Relaxed point defects in HfZr4C5 (I4/mmm)

Each is one defect in a periodic cell, named by the atoms that it adds and removes. Nearby atoms may have rearranged, and its site needn't be the most stable one. Unless it was free, the lattice is the bulk crystal's, which may come from another functional.

One C vacancy (C44Hf9Zr36), relaxed in r2SCAN:
89
Lattice="9.9638 0 0 -4.9819 -4.9819 11.7468 0 -19.9276 23.4936" pbc="T T T"
Hf 0 0 0.001
Zr 1.667 -1.667 2.323
Zr 4.982 -1.658 2.337
Zr 8.297 -1.667 2.323
Zr 0 -3.314 4.697
Zr 3.328 -3.328 4.682
Zr 6.636 -3.328 4.682
Zr 1.66 -4.982 7.054
Zr 4.982 -4.982 7.053
Zr 8.304 -4.982 7.054
C 0 -3.313 7.052
C 3.3 -3.3 7.052
C 6.664 -3.3 7.052
Zr 0 -6.649 9.408
Zr 3.328 -6.636 9.422
Zr 6.636 -6.636 9.422
C -1.664 -4.982 9.42
C 1.664 -4.982 9.42
C 4.982 -4.982 9.415
C 3.321 -9.964 11.747
C 6.643 -9.964 11.747
Hf 4.982 -8.307 11.745
C -3.32 -6.644 11.747
C 0 -6.643 11.747
C 3.32 -6.644 11.747
Hf -1.657 -4.982 11.745
Hf 1.657 -4.982 11.745
Hf -1.668 -8.296 11.758
Hf 1.668 -8.296 11.758
C 1.662 -11.626 14.073
C 4.982 -11.624 14.073
C 8.302 -11.626 14.073
Zr 0 -9.964 14.082
Zr 3.324 -9.964 14.084
Zr 6.64 -9.964 14.084
C -1.662 -8.302 14.073
C 1.662 -8.302 14.073
C 4.982 -8.303 14.073
C 0 -13.281 16.441
Zr -1.654 -11.618 16.429
Zr 1.654 -11.618 16.429
Zr 4.982 -11.631 16.444
C -3.317 -9.964 16.441
C 0 -9.964 16.448
C 3.317 -9.964 16.441
C 3.331 -13.295 16.456
C 6.632 -13.295 16.456
C 1.669 -14.946 18.799
C 8.295 -14.946 18.799
Zr 0 -13.285 18.801
Zr 3.258 -13.222 18.8
Zr 6.706 -13.222 18.8
C -1.682 -11.646 18.799
C 1.682 -11.646 18.799
C 4.982 -11.632 18.799
C 0 -16.61 21.167
C 3.331 -16.597 21.153
C 6.633 -16.597 21.153
Zr -1.667 -14.946 21.155
Zr 1.667 -14.946 21.155
C -3.331 -13.295 21.153
C 0 -13.281 21.167
C 3.331 -13.295 21.153
Zr 4.982 -14.946 21.255
C -1.662 -18.265 23.494
C 1.662 -18.265 23.494
C 4.982 -18.267 23.494
Hf -3.314 -16.613 23.505
Hf 0 -16.603 23.491
Hf 3.314 -16.613 23.505
C 4.982 -14.946 23.471
C 0 -19.928 25.846
C 3.321 -19.928 25.819
C 6.642 -19.928 25.819
Zr -1.667 -18.26 25.817
Zr 1.667 -18.26 25.817
Zr 4.982 -18.27 25.831
Zr 0 -19.928 28.085
C -1.65 -21.578 28.203
C 1.65 -21.578 28.203
C 4.982 -21.592 28.188
Zr -3.314 -19.928 28.19
Zr 3.314 -19.928 28.19
Zr -1.724 -21.652 30.547
Zr 1.724 -21.652 30.547
Zr 4.982 -21.588 30.547
Zr -3.328 -23.255 32.916
Zr 3.328 -23.255 32.916
Zr 0 -23.242 32.902
